Relaxed structures from a DFT study of an N vacancy near the interface of pseudomorphic Al0.25Ga0.75N on GaN(0001)

They can include metastable forms and reference structures, such as a clean host or a free molecule. Learned potentials proposed many of the starting structures, and made any amorphous part.

A periodic cell (Al20Ga140N159, charge -4, net moment 1 μB), relaxed in r2SCAN:
319
Lattice="12.7344 0 0 0 11.0283 0 0 0 25.7721" pbc="T T T"
N 3.173 1.845 0.663
N 6.357 1.848 0.708
N 9.543 1.841 0.656
N 12.726 1.85 0.703
N 1.581 4.605 0.701
N 4.765 4.605 0.706
N 7.941 4.606 0.699
N 11.131 4.607 0.699
N 3.175 7.366 0.707
N 6.356 7.362 0.662
N 9.537 7.371 0.7
N 12.729 7.369 0.652
N 1.585 10.122 0.714
N 4.763 10.117 0.713
N 7.951 10.118 0.71
N 11.134 10.122 0.711
Ga 4.759 0.931 1.347
Ga 7.956 0.932 1.344
Ga 3.171 3.679 1.341
Ga 9.534 3.676 1.324
Ga 12.724 3.687 1.347
Ga 1.576 6.447 1.339
Ga 4.768 6.446 1.344
Ga 7.945 6.448 1.338
Ga 11.139 6.456 1.324
Ga 6.358 9.194 1.346
Ga 12.726 9.196 1.349
Ga 1.583 0.936 1.355
Ga 11.134 0.936 1.352
Ga 6.354 3.686 1.352
Ga 3.172 9.2 1.363
Ga 9.544 9.205 1.358
N 1.573 0.942 3.304
N 4.763 0.928 3.296
N 7.95 0.93 3.292
N 11.143 0.943 3.301
N 3.17 3.681 3.284
N 6.349 3.685 3.295
N 9.521 3.676 3.259
N 12.715 3.699 3.279
N 1.576 6.449 3.282
N 4.762 6.446 3.293
N 7.947 6.449 3.286
N 11.133 6.471 3.26
N 3.17 9.201 3.308
N 6.358 9.198 3.296
N 9.546 9.213 3.303
N 12.725 9.205 3.297
Ga 3.17 1.849 3.95
Ga 6.357 1.848 3.942
Ga 9.546 1.85 3.942
Ga 1.571 4.606 3.942
Ga 4.755 4.604 3.939
Ga 7.945 4.606 3.929
Ga 11.11 4.623 3.887
Ga 6.355 7.36 3.943
Ga 9.544 7.369 3.937
Ga 12.725 7.364 3.945
Ga 4.763 10.117 3.946
Ga 7.95 10.123 3.943
Ga 12.723 1.886 3.984
Ga 3.162 7.357 3.952
Ga 1.577 10.13 3.953
Ga 11.141 10.135 3.954
N 11.04 4.658 5.778
N 3.177 1.839 5.891
N 6.359 1.844 5.892
N 9.548 1.845 5.885
N 12.728 1.917 5.931
N 1.581 4.603 5.863
N 4.759 4.602 5.881
N 7.921 4.611 5.871
N 3.162 7.355 5.901
N 6.351 7.361 5.891
N 9.529 7.387 5.883
N 12.726 7.359 5.889
N 1.579 10.129 5.898
N 4.764 10.111 5.896
N 7.949 10.123 5.892
N 11.145 10.14 5.904
Ga 4.764 0.924 6.537
Ga 7.962 0.934 6.536
Ga 3.156 3.684 6.532
Ga 6.348 3.686 6.533
Ga 9.527 3.696 6.502
Ga 4.757 6.435 6.532
Ga 7.951 6.444 6.524
Ga 11.119 6.439 6.521
Ga 3.164 9.192 6.542
Ga 6.361 9.198 6.533
Ga 9.552 9.216 6.539
Ga 12.729 9.193 6.541
Ga 1.565 0.953 6.56
Ga 11.168 0.967 6.57
Ga 1.57 6.401 6.561
Ga 12.628 3.818 6.699
N 9.478 3.661 8.443
N 1.617 0.879 8.495
N 4.798 0.891 8.488
N 7.978 0.913 8.487
N 11.221 0.969 8.515
N 3.275 3.638 8.465
N 6.375 3.671 8.486
N 1.572 6.314 8.51
N 4.778 6.424 8.485
N 7.955 6.441 8.478
N 11.123 6.422 8.469
N 3.183 9.144 8.496
N 0.007 9.158 8.492
N 6.375 9.184 8.486
N 9.568 9.205 8.493
Ga 11.252 4.436 8.903
Ga 3.194 1.817 9.111
Ga 6.383 1.831 9.112
Ga 9.595 1.848 9.104
Ga 1.51 4.299 9.104
Ga 4.788 4.586 9.12
Ga 7.963 4.599 9.111
Ga 3.148 7.284 9.119
Ga 6.365 7.347 9.113
Ga 9.566 7.343 9.111
Ga 12.733 7.291 9.105
Ga 1.59 10.093 9.12
Ga 4.772 10.085 9.117
Ga 7.97 10.109 9.117
Ga 11.18 10.144 9.116
Ga 0.131 2.075 9.213
N 11.168 4.58 11.021
N 3.199 1.82 11.081
N 6.378 1.826 11.076
N 9.562 1.827 11.071
N 1.619 4.591 11.125
N 4.789 4.585 11.084
N 7.973 4.59 11.075
N 0.008 7.34 11.071
N 3.193 7.334 11.081
N 6.373 7.343 11.073
N 9.555 7.34 11.074
N 1.602 10.088 11.086
N 4.786 10.097 11.08
N 7.963 10.102 11.08
N 11.151 10.096 11.08
N 0.014 1.785 11.198
Ga 1.613 0.894 11.732
Ga 4.785 0.91 11.706
Ga 7.976 0.917 11.702
Ga 11.147 0.902 11.72
Ga 0.011 3.661 11.688
Ga 3.191 3.662 11.713
Ga 6.383 3.667 11.695
Ga 9.59 3.676 11.671
Ga 1.596 6.412 11.702
Ga 4.782 6.42 11.708
Ga 7.968 6.424 11.703
Ga 11.155 6.396 11.671
Ga 0.006 9.171 11.703
Ga 3.191 9.17 11.694
Ga 6.376 9.178 11.707
Ga 9.562 9.176 11.689
N 9.556 9.18 13.647
N 1.646 0.919 13.703
N 4.757 0.926 13.678
N 7.997 0.929 13.673
N 11.106 0.921 13.696
N 3.199 3.626 13.688
N 9.56 3.632 13.661
N 0.005 3.671 13.665
N 6.378 3.667 13.651
N 1.568 6.45 13.684
N 4.815 6.442 13.678
N 7.933 6.443 13.672
N 11.18 6.442 13.662
N 0.006 9.146 13.677
N 6.375 9.145 13.675
N 3.194 9.179 13.652
Ga 0.007 1.829 14.268
Al 3.197 1.828 14.28
Ga 6.377 1.83 14.281
Al 9.556 1.835 14.268
Ga 1.598 4.587 14.273
Ga 4.785 4.585 14.283
Ga 7.973 4.585 14.273
Ga 11.15 4.588 14.273
Al 0.003 7.342 14.264
Ga 3.189 7.343 14.283
Al 6.374 7.343 14.269
Ga 9.562 7.341 14.272
Ga 1.6 10.094 14.287
Ga 4.782 10.1 14.282
Ga 7.968 10.102 14.278
Ga 11.147 10.098 14.284
N 3.192 1.832 16.177
N 9.551 1.837 16.168
N 0.004 1.867 16.242
N 6.372 1.87 16.245
N 1.567 4.572 16.245
N 4.814 4.573 16.247
N 7.932 4.573 16.24
N 11.175 4.573 16.244
N 0.001 7.346 16.166
N 6.372 7.348 16.167
N 3.189 7.383 16.248
N 9.554 7.383 16.24
N 4.748 10.086 16.246
N 7.994 10.087 16.243
N 11.114 10.083 16.249
N 1.627 10.081 16.251
Ga 1.601 0.917 16.839
Ga 4.775 0.917 16.846
Ga 7.97 0.919 16.841
Ga 11.14 0.919 16.836
Al 0.004 3.671 16.83
Ga 3.188 3.666 16.841
Al 6.373 3.672 16.837
Ga 9.555 3.667 16.84
Ga 1.588 6.431 16.838
Ga 4.786 6.432 16.842
Ga 7.957 6.432 16.838
Ga 11.151 6.431 16.839
Ga 0.002 9.175 16.843
Al 3.188 9.184 16.841
Ga 6.372 9.178 16.841
Al 9.554 9.184 16.837
N 0.001 3.675 18.727
N 6.369 3.674 18.731
N 3.186 9.189 18.734
N 9.551 9.188 18.73
N 1.627 0.937 18.802
N 4.744 0.936 18.806
N 7.994 0.937 18.802
N 11.109 0.937 18.8
N 3.186 3.636 18.804
N 9.552 3.636 18.802
N 1.559 6.452 18.802
N 4.811 6.451 18.803
N 7.926 6.451 18.801
N 11.177 6.452 18.801
N 0.001 9.15 18.804
N 6.369 9.15 18.802
Ga 0.001 1.844 19.401
Al 3.184 1.837 19.403
Ga 6.369 1.844 19.406
Al 9.552 1.837 19.401
Ga 1.586 4.59 19.402
Ga 4.783 4.591 19.404
Ga 7.954 4.591 19.404
Ga 11.15 4.59 19.401
Al 0 7.351 19.403
Ga 3.184 7.358 19.405
Al 6.368 7.351 19.403
Ga 9.551 7.358 19.403
Ga 1.599 10.105 19.404
Ga 4.771 10.104 19.407
Ga 7.966 10.104 19.405
Ga 11.137 10.105 19.402
N 3.181 1.84 21.291
N 9.548 1.84 21.29
N 6.364 7.356 21.291
N 12.732 7.356 21.29
N 6.364 1.879 21.364
N 12.732 1.879 21.36
N 1.555 4.578 21.361
N 4.806 4.579 21.363
N 7.922 4.579 21.363
N 11.173 4.579 21.361
N 3.181 7.394 21.363
N 9.547 7.395 21.362
N 1.623 10.093 21.363
N 4.739 10.092 21.366
N 7.989 10.093 21.363
N 11.106 10.093 21.361
Ga 1.596 0.926 21.969
Ga 4.765 0.926 21.971
Ga 7.963 0.926 21.969
Ga 11.133 0.926 21.967
Ga 3.18 3.67 21.968
Al 6.363 3.679 21.969
Ga 9.547 3.67 21.967
Al 12.731 3.679 21.967
Ga 1.582 6.44 21.967
Ga 4.779 6.441 21.969
Ga 7.948 6.441 21.968
Ga 11.146 6.441 21.967
Al 3.18 9.194 21.971
Ga 6.364 9.185 21.971
Al 9.548 9.194 21.969
Ga 12.731 9.186 21.968
N 1.622 0.946 23.922
N 4.734 0.945 23.925
N 7.988 0.945 23.923
N 11.102 0.946 23.92
N 3.178 3.64 23.922
N 9.544 3.64 23.921
N 6.36 3.681 23.857
N 12.729 3.682 23.855
N 1.552 6.461 23.92
N 4.805 6.46 23.923
N 7.916 6.462 23.921
N 11.172 6.462 23.92
N 3.178 9.198 23.861
N 6.362 9.156 23.925
N 9.546 9.2 23.858
N 12.73 9.159 23.922
Al 3.176 1.844 24.543
Ga 6.361 1.849 24.534
Al 9.546 1.842 24.538
Ga 12.729 1.849 24.531
Ga 1.581 4.6 24.529
Ga 4.772 4.599 24.532
Ga 7.946 4.6 24.527
Ga 11.141 4.6 24.527
Ga 3.178 7.365 24.533
Al 6.36 7.359 24.541
Ga 9.543 7.367 24.528
Al 12.73 7.362 24.535
Ga 1.59 10.115 24.538
Ga 4.764 10.113 24.537
Ga 7.957 10.113 24.535
Ga 11.134 10.115 24.535

A periodic cell (Al20Ga140N159, charge -1), relaxed in r2SCAN:
319
Lattice="12.7344 0 0 0 11.0283 0 0 0 25.7721" pbc="T T T"
N 3.194 1.84 0.658
N 6.381 1.848 0.71
N 9.566 1.848 0.672
N 0.012 1.85 0.708
N 1.608 4.607 0.704
N 4.799 4.606 0.7
N 7.978 4.603 0.714
N 11.159 4.604 0.708
N 0.006 7.366 0.66
N 3.202 7.372 0.701
N 6.385 7.362 0.665
N 9.567 7.362 0.715
N 1.603 10.121 0.712
N 4.788 10.118 0.71
N 7.975 10.116 0.715
N 11.152 10.122 0.718
Ga 1.604 0.936 1.349
Ga 4.783 0.932 1.341
Ga 7.979 0.93 1.345
Ga 0.016 3.687 1.348
Ga 3.207 3.675 1.32
Ga 4.795 6.448 1.334
Ga 7.971 6.445 1.346
Ga 11.163 6.441 1.349
Ga 1.6 6.458 1.321
Ga 0.012 9.196 1.347
Ga 6.38 9.194 1.343
Ga 11.155 0.936 1.355
Ga 6.387 3.685 1.351
Ga 9.573 3.681 1.353
Ga 3.194 9.206 1.353
Ga 9.565 9.198 1.361
N 1.597 0.943 3.302
N 4.789 0.933 3.292
N 7.978 0.927 3.297
N 11.166 0.941 3.309
N 0.034 3.697 3.287
N 3.227 3.676 3.259
N 6.398 3.686 3.296
N 9.586 3.687 3.306
N 7.98 6.445 3.298
N 11.165 6.434 3.302
N 1.609 6.476 3.26
N 4.796 6.45 3.284
N 0.014 9.205 3.298
N 3.194 9.218 3.3
N 6.382 9.199 3.295
N 9.57 9.196 3.31
Ga 6.383 1.848 3.938
Ga 9.568 1.848 3.95
Ga 3.195 1.851 3.937
Ga 1.643 4.628 3.871
Ga 4.802 4.609 3.923
Ga 7.99 4.604 3.941
Ga 0.015 7.365 3.94
Ga 3.203 7.376 3.925
Ga 6.388 7.362 3.939
Ga 4.791 10.125 3.938
Ga 7.976 10.116 3.942
Ga 11.16 10.127 3.946
Ga 0.018 1.881 3.976
Ga 11.189 4.595 3.973
Ga 9.579 7.353 3.953
Ga 1.599 10.135 3.95
N 1.722 4.676 5.768
N 3.186 1.849 5.886
N 6.378 1.845 5.889
N 9.556 1.84 5.893
N 0.007 1.917 5.935
N 4.828 4.615 5.87
N 7.997 4.599 5.888
N 11.216 4.572 5.93
N 9.587 7.341 5.906
N 0.01 7.363 5.888
N 3.22 7.401 5.873
N 6.393 7.362 5.889
N 1.59 10.147 5.906
N 4.791 10.129 5.888
N 7.975 10.107 5.894
N 11.154 10.126 5.893
Ga 4.776 0.937 6.53
Ga 7.966 0.919 6.533
Ga 11.158 0.943 6.546
Ga 3.23 3.699 6.491
Ga 6.399 3.686 6.529
Ga 9.591 3.676 6.543
Ga 7.982 6.433 6.533
Ga 1.631 6.472 6.493
Ga 4.792 6.45 6.518
Ga 0.005 9.199 6.537
Ga 3.188 9.228 6.533
Ga 6.375 9.198 6.53
Ga 9.571 9.184 6.539
Ga 1.569 0.968 6.568
Ga 11.177 6.398 6.57
Ga 0.191 3.796 6.655
N 3.215 3.679 8.443
N 1.615 6.481 8.444
N 4.736 0.925 8.482
N 7.915 0.885 8.485
N 11.066 0.856 8.483
N 1.47 1.013 8.522
N 9.48 3.637 8.48
N 6.351 3.673 8.483
N 11.175 6.285 8.523
N 4.772 6.449 8.472
N 7.954 6.418 8.486
N 9.543 9.126 8.493
N 3.154 9.236 8.487
N 6.348 9.185 8.482
N 12.715 9.171 8.488
Ga 1.497 4.555 8.844
Ga 6.335 1.833 9.114
Ga 9.503 1.806 9.117
Ga 3.127 1.857 9.104
Ga 4.76 4.606 9.107
Ga 7.941 4.583 9.123
Ga 6.367 7.348 9.113
Ga 9.581 7.269 9.124
Ga 12.729 7.311 9.107
Ga 3.178 7.376 9.107
Ga 4.759 10.121 9.118
Ga 7.952 10.076 9.118
Ga 11.122 10.076 9.125
Ga 1.537 10.163 9.118
Ga 12.505 2.003 9.198
Ga 11.191 4.308 9.194
N 1.528 4.563 10.941
N 3.157 1.828 11.062
N 6.342 1.826 11.074
N 9.52 1.819 11.081
N 4.744 4.592 11.066
N 7.931 4.582 11.084
N 3.166 7.339 11.065
N 6.352 7.342 11.07
N 9.533 7.331 11.081
N 12.713 7.34 11.065
N 1.57 10.101 11.075
N 4.759 10.103 11.076
N 7.939 10.095 11.077
N 11.121 10.089 11.086
N 12.704 1.795 11.161
N 11.094 4.588 11.156
Ga 1.571 0.905 11.715
Ga 4.745 0.917 11.704
Ga 7.933 0.905 11.712
Ga 11.106 0.894 11.736
Ga 3.124 3.677 11.651
Ga 6.333 3.667 11.696
Ga 9.514 3.655 11.734
Ga 12.707 3.659 11.699
Ga 1.564 6.389 11.65
Ga 4.757 6.426 11.701
Ga 7.941 6.419 11.713
Ga 11.126 6.42 11.716
Ga 3.16 9.178 11.69
Ga 6.347 9.178 11.709
Ga 9.531 9.169 11.7
Ga 12.719 9.172 11.707
N 3.155 3.637 13.638
N 6.344 3.667 13.649
N 1.545 6.431 13.638
N 3.167 9.18 13.643
N 1.612 0.924 13.685
N 4.725 0.93 13.67
N 7.967 0.925 13.678
N 11.083 0.92 13.698
N 9.522 3.624 13.697
N 12.721 3.669 13.66
N 4.791 6.443 13.666
N 7.91 6.441 13.678
N 11.157 6.448 13.686
N 6.349 9.145 13.673
N 12.72 9.144 13.674
N 9.531 9.178 13.653
Al 3.165 1.837 14.262
Ga 6.346 1.83 14.284
Al 9.527 1.824 14.287
Ga 12.718 1.827 14.278
Ga 1.575 4.587 14.279
Ga 4.747 4.585 14.268
Ga 7.935 4.585 14.29
Ga 11.125 4.586 14.279
Ga 3.162 7.339 14.266
Al 6.35 7.343 14.271
Ga 9.535 7.342 14.289
Al 12.725 7.339 14.262
Ga 1.578 10.1 14.284
Ga 4.756 10.102 14.279
Ga 7.942 10.098 14.287
Ga 11.126 10.092 14.29
N 3.173 1.838 16.163
N 9.536 1.829 16.181
N 6.354 1.868 16.245
N 12.722 1.867 16.244
N 1.551 4.573 16.242
N 4.792 4.571 16.235
N 7.912 4.572 16.25
N 11.16 4.571 16.245
N 6.355 7.347 16.168
N 12.729 7.344 16.164
N 3.171 7.381 16.233
N 9.538 7.382 16.25
N 1.612 10.085 16.245
N 4.732 10.087 16.241
N 7.978 10.085 16.247
N 11.101 10.081 16.25
Ga 1.587 0.919 16.839
Ga 4.756 0.919 16.841
Ga 7.95 0.916 16.849
Ga 11.127 0.915 16.845
Ga 3.172 3.666 16.843
Al 6.352 3.672 16.839
Ga 9.539 3.665 16.845
Al 12.723 3.67 16.836
Ga 1.577 6.431 16.843
Ga 4.768 6.43 16.837
Ga 7.941 6.432 16.846
Ga 11.14 6.431 16.841
Al 3.173 9.183 16.836
Ga 6.354 9.178 16.844
Al 9.539 9.184 16.845
Ga 12.726 9.175 16.844
N 6.36 3.674 18.734
N 12.729 3.674 18.732
N 3.179 9.187 18.731
N 9.544 9.188 18.738
N 1.621 0.937 18.801
N 4.736 0.936 18.802
N 7.985 0.936 18.808
N 11.104 0.935 18.805
N 3.178 3.636 18.803
N 9.544 3.636 18.806
N 1.554 6.45 18.803
N 4.803 6.45 18.8
N 7.92 6.45 18.806
N 11.171 6.451 18.803
N 12.729 9.149 18.804
N 6.361 9.15 18.804
Al 3.179 1.837 19.404
Ga 6.361 1.843 19.407
Al 9.546 1.836 19.406
Ga 12.73 1.843 19.404
Ga 1.581 4.59 19.405
Ga 4.776 4.591 19.406
Ga 7.948 4.59 19.407
Ga 11.144 4.59 19.405
Ga 3.179 7.357 19.405
Al 6.362 7.351 19.405
Ga 9.547 7.357 19.407
Al 12.73 7.351 19.406
Ga 1.593 10.104 19.403
Ga 4.764 10.104 19.405
Ga 7.959 10.104 19.41
Ga 11.132 10.104 19.407
N 3.185 1.84 21.294
N 9.552 1.84 21.296
N 0.001 7.355 21.295
N 6.369 7.354 21.295
N 0.001 1.878 21.364
N 6.369 1.878 21.366
N 1.56 4.578 21.364
N 4.81 4.578 21.365
N 7.928 4.578 21.365
N 11.177 4.578 21.364
N 3.185 7.393 21.364
N 9.552 7.393 21.366
N 1.625 10.092 21.362
N 4.744 10.092 21.364
N 7.993 10.092 21.368
N 11.11 10.092 21.366
Ga 1.599 0.925 21.968
Ga 4.771 0.925 21.97
Ga 7.968 0.925 21.973
Ga 11.137 0.925 21.972
Al 0.002 3.678 21.97
Ga 3.185 3.671 21.968
Al 6.37 3.678 21.971
Ga 9.553 3.67 21.971
Ga 1.587 6.44 21.969
Ga 4.784 6.44 21.968
Ga 7.955 6.439 21.971
Ga 11.15 6.439 21.97
Ga 0.001 9.186 21.971
Al 3.185 9.194 21.969
Ga 6.369 9.185 21.971
Al 9.553 9.192 21.974
N 1.633 0.945 23.922
N 4.749 0.945 23.924
N 8.003 0.945 23.929
N 11.114 0.945 23.927
N 3.192 3.641 23.924
N 9.559 3.64 23.927
N 0.007 3.682 23.861
N 6.378 3.681 23.862
N 1.564 6.462 23.924
N 4.82 6.461 23.922
N 7.933 6.458 23.927
N 11.184 6.459 23.924
N 0.006 9.158 23.926
N 3.19 9.2 23.86
N 6.375 9.156 23.927
N 9.559 9.196 23.866
Ga 0.007 1.849 24.532
Al 3.191 1.841 24.537
Ga 6.376 1.848 24.533
Al 9.56 1.845 24.547
Ga 1.596 4.6 24.528
Ga 4.791 4.6 24.526
Ga 7.966 4.598 24.536
Ga 11.155 4.599 24.532
Al 0.005 7.361 24.538
Ga 3.193 7.366 24.526
Al 6.378 7.359 24.541
Ga 9.56 7.362 24.537
Ga 1.602 10.115 24.534
Ga 4.779 10.113 24.533
Ga 7.972 10.113 24.536
Ga 11.146 10.115 24.539

A periodic cell (Al20Ga140N159, charge -1), relaxed in r2SCAN:
319
Lattice="12.7344 0 0 0 11.0283 0 0 0 25.7721" pbc="T T T"
N 3.188 1.828 0.659
N 6.366 1.827 0.714
N 9.543 1.828 0.658
N 12.733 1.819 0.703
N 1.589 4.576 0.707
N 4.775 4.577 0.716
N 7.956 4.577 0.716
N 11.142 4.576 0.707
N -0.001 7.329 0.667
N 3.181 7.332 0.714
N 6.366 7.336 0.67
N 9.55 7.332 0.714
N 1.594 10.084 0.699
N 4.773 10.093 0.711
N 7.959 10.094 0.711
N 11.137 10.084 0.699
Ga 1.605 0.899 1.319
Ga 4.769 0.908 1.343
Ga 7.962 0.908 1.342
Ga 11.127 0.899 1.319
Ga 3.178 3.656 1.349
Ga 9.553 3.656 1.349
Ga 12.733 3.658 1.347
Ga 4.78 6.418 1.349
Ga 7.952 6.418 1.349
Ga 6.366 9.169 1.344
Ga 12.733 9.164 1.333
Ga 6.366 3.662 1.363
Ga 1.584 6.412 1.351
Ga 11.147 6.412 1.35
Ga 3.184 9.17 1.351
Ga 9.548 9.17 1.35
N 1.615 0.884 3.258
N 4.774 0.902 3.294
N 7.957 0.902 3.294
N 11.116 0.884 3.258
N 12.732 3.638 3.286
N 3.173 3.659 3.303
N 6.365 3.661 3.314
N 9.557 3.659 3.302
N 1.586 6.398 3.305
N 4.777 6.41 3.301
N 7.954 6.41 3.301
N 11.145 6.398 3.304
N 3.188 9.16 3.296
N 6.365 9.169 3.296
N 9.543 9.16 3.296
N 12.733 9.162 3.282
Ga 3.181 1.821 3.938
Ga 6.366 1.82 3.942
Ga 9.551 1.821 3.938
Ga 12.733 1.779 3.869
Ga 3.179 7.322 3.941
Ga 6.366 7.332 3.946
Ga 9.552 7.322 3.941
Ga 12.733 7.327 3.943
Ga 1.593 10.081 3.922
Ga 4.773 10.091 3.937
Ga 7.959 10.091 3.937
Ga 11.139 10.081 3.922
Ga 1.567 4.555 3.974
Ga 4.765 4.573 3.956
Ga 7.966 4.573 3.955
Ga 11.163 4.556 3.972
N 12.733 1.687 5.765
N 3.181 1.829 5.886
N 6.366 1.827 5.893
N 9.55 1.83 5.885
N 1.534 4.541 5.932
N 11.194 4.543 5.929
N 4.758 4.572 5.912
N 7.973 4.572 5.911
N -0.001 7.331 5.886
N 3.179 7.318 5.889
N 6.366 7.337 5.898
N 9.553 7.318 5.888
N 1.603 10.06 5.869
N 4.773 10.097 5.89
N 7.959 10.097 5.889
N 11.129 10.059 5.868
Ga 1.599 0.871 6.492
Ga 4.769 0.914 6.53
Ga 7.962 0.914 6.53
Ga 11.132 0.87 6.492
Ga 6.365 3.666 6.543
Ga 1.577 6.398 6.541
Ga 4.77 6.415 6.537
Ga 7.961 6.415 6.537
Ga 11.154 6.398 6.539
Ga 3.185 9.16 6.53
Ga 6.366 9.182 6.531
Ga 9.546 9.16 6.529
Ga 12.733 9.169 6.518
Ga 3.139 3.668 6.57
Ga 9.591 3.668 6.569
Ga 12.729 3.45 6.65
N 1.616 0.895 8.443
N 11.113 0.893 8.443
N 4.769 0.953 8.483
N 7.963 0.953 8.483
N 3.059 3.729 8.523
N 6.366 3.702 8.498
N 9.673 3.729 8.522
N 4.775 6.442 8.489
N 7.957 6.441 8.489
N 1.603 6.511 8.478
N 11.131 6.51 8.477
N 3.196 9.206 8.483
N 6.366 9.206 8.485
N 9.535 9.203 8.483
N 12.733 9.22 8.47
Ga 12.731 1.948 8.841
Ga 3.151 1.875 9.105
Ga 6.366 1.861 9.119
Ga 9.58 1.875 9.105
Ga 4.721 4.605 9.123
Ga 8.011 4.604 9.123
Ga -0.001 7.395 9.113
Ga 3.191 7.372 9.123
Ga 6.366 7.359 9.119
Ga 9.542 7.369 9.123
Ga 1.591 10.123 9.109
Ga 4.774 10.138 9.114
Ga 7.959 10.138 9.113
Ga 11.14 10.121 9.109
Ga 1.334 4.699 9.201
Ga 11.401 4.697 9.197
N -0.001 1.91 10.941
N 3.185 1.865 11.064
N 6.366 1.857 11.078
N 9.548 1.865 11.063
N 4.774 4.619 11.08
N 7.96 4.619 11.079
N -0.001 7.385 11.078
N 3.186 7.382 11.084
N 6.367 7.373 11.074
N 9.547 7.381 11.084
N 1.586 10.141 11.069
N 4.779 10.136 11.073
N 7.954 10.136 11.073
N 11.146 10.14 11.069
N 1.615 4.641 11.162
N 11.12 4.64 11.159
Ga 4.768 0.945 11.704
Ga 7.965 0.945 11.704
Ga 1.565 0.972 11.652
Ga 11.167 0.971 11.652
Ga 0 3.709 11.699
Ga 3.186 3.699 11.716
Ga 6.366 3.7 11.693
Ga 9.547 3.699 11.715
Ga 1.592 6.476 11.735
Ga 4.774 6.456 11.713
Ga 7.959 6.455 11.713
Ga 11.142 6.475 11.734
Ga -0.001 9.22 11.707
Ga 3.181 9.224 11.697
Ga 6.366 9.211 11.707
Ga 9.551 9.223 11.697
N 1.613 0.965 13.64
N 11.119 0.965 13.64
N 6.366 3.696 13.648
N 3.183 9.215 13.649
N 9.549 9.215 13.649
N 4.743 0.956 13.67
N 7.99 0.956 13.67
N -0.001 3.692 13.66
N 3.19 3.657 13.686
N 9.543 3.657 13.685
N 1.559 6.484 13.697
N 4.805 6.471 13.678
N 7.928 6.471 13.677
N 11.173 6.483 13.696
N -0.001 9.18 13.673
N 6.366 9.173 13.672
Ga -0.001 1.858 14.28
Al 3.177 1.855 14.262
Ga 6.366 1.858 14.28
Al 9.556 1.855 14.262
Ga 1.592 4.615 14.278
Ga 4.776 4.612 14.288
Ga 7.957 4.612 14.287
Ga 11.14 4.615 14.278
Al -0.001 7.381 14.286
Ga 3.185 7.378 14.29
Al 6.366 7.371 14.273
Ga 9.548 7.377 14.29
Ga 1.59 10.141 14.271
Ga 4.775 10.13 14.282
Ga 7.957 10.13 14.282
Ga 11.143 10.14 14.271
N 3.18 1.848 16.164
N 9.553 1.848 16.163
N -0.001 1.885 16.243
N 6.366 1.887 16.242
N 1.56 4.592 16.244
N 4.807 4.591 16.248
N 7.926 4.591 16.248
N 11.172 4.592 16.244
N -0.001 7.371 16.18
N 3.185 7.404 16.25
N 6.366 7.366 16.17
N 9.547 7.404 16.249
N 1.623 10.108 16.237
N 4.744 10.105 16.243
N 7.988 10.105 16.243
N 11.11 10.108 16.237
Ga 1.596 0.935 16.844
Ga 4.768 0.936 16.841
Ga 7.965 0.936 16.841
Ga 11.136 0.935 16.843
Al -0.001 3.689 16.836
Ga 3.181 3.68 16.84
Al 6.366 3.688 16.842
Ga 9.551 3.68 16.84
Ga 1.586 6.45 16.844
Ga 4.781 6.45 16.847
Ga 7.951 6.449 16.847
Ga 11.146 6.45 16.844
Ga -0.001 9.202 16.842
Al 3.182 9.206 16.839
Ga 6.366 9.196 16.845
Al 9.55 9.206 16.839
N 6.366 3.682 18.735
N 12.733 3.682 18.732
N 3.182 9.198 18.734
N 9.55 9.198 18.734
N 1.624 0.945 18.804
N 4.741 0.944 18.802
N 7.991 0.945 18.802
N 11.108 0.944 18.803
N 3.183 3.643 18.802
N 9.549 3.643 18.802
N 1.558 6.458 18.804
N 4.808 6.459 18.806
N 7.924 6.458 18.806
N 11.174 6.459 18.804
N -0.001 9.16 18.803
N 6.366 9.158 18.804
Al 3.183 1.843 19.405
Ga 6.366 1.85 19.406
Al 9.549 1.843 19.405
Ga -0.001 1.851 19.405
Ga 1.585 4.597 19.404
Ga 4.78 4.597 19.407
Ga 7.953 4.597 19.407
Ga 11.147 4.597 19.404
Al -0.001 7.358 19.403
Ga 3.183 7.365 19.406
Al 6.366 7.357 19.408
Ga 9.55 7.364 19.406
Ga 1.596 10.112 19.407
Ga 4.769 10.112 19.406
Ga 7.963 10.112 19.406
Ga 11.136 10.112 19.407
N 3.184 1.837 21.294
N 9.549 1.837 21.294
N -0.001 7.35 21.293
N 6.366 7.351 21.298
N -0.001 1.874 21.364
N 6.366 1.875 21.365
N 1.558 4.574 21.364
N 4.808 4.575 21.366
N 7.924 4.575 21.366
N 11.174 4.574 21.364
N 3.183 7.388 21.365
N 9.549 7.388 21.365
N 1.624 10.088 21.365
N 4.742 10.089 21.365
N 7.99 10.089 21.365
N 11.107 10.088 21.365
Ga 1.598 0.921 21.969
Ga 4.769 0.92 21.97
Ga 7.963 0.921 21.97
Ga 11.134 0.92 21.968
Ga 3.183 3.667 21.97
Al 6.366 3.674 21.973
Ga 9.549 3.667 21.969
Al 12.733 3.674 21.969
Ga 1.584 6.435 21.969
Ga 4.781 6.434 21.973
Ga 7.951 6.434 21.973
Ga 11.148 6.435 21.969
Ga -0.001 9.179 21.968
Al 3.184 9.187 21.971
Ga 6.366 9.18 21.972
Al 9.548 9.187 21.971
N 1.627 0.929 23.924
N 4.741 0.93 23.925
N 7.991 0.93 23.925
N 11.104 0.929 23.923
N 3.183 3.628 23.924
N 9.548 3.628 23.924
N 6.366 3.668 23.865
N 12.733 3.667 23.86
N 1.556 6.444 23.925
N 4.809 6.443 23.929
N 7.922 6.443 23.929
N 11.176 6.444 23.925
N 6.366 9.14 23.927
N 12.733 9.137 23.922
N 3.185 9.178 23.862
N 9.546 9.178 23.862
Al 3.185 1.83 24.537
Ga 6.366 1.834 24.536
Al 9.547 1.83 24.537
Ga 12.733 1.832 24.527
Ga 1.587 4.583 24.532
Ga 4.778 4.583 24.538
Ga 7.954 4.582 24.538
Ga 11.144 4.583 24.531
Al -0.001 7.339 24.542
Ga 3.182 7.345 24.536
Al 6.366 7.342 24.545
Ga 9.55 7.345 24.536
Ga 1.595 10.094 24.525
Ga 4.771 10.097 24.533
Ga 7.961 10.098 24.533
Ga 11.136 10.094 24.525
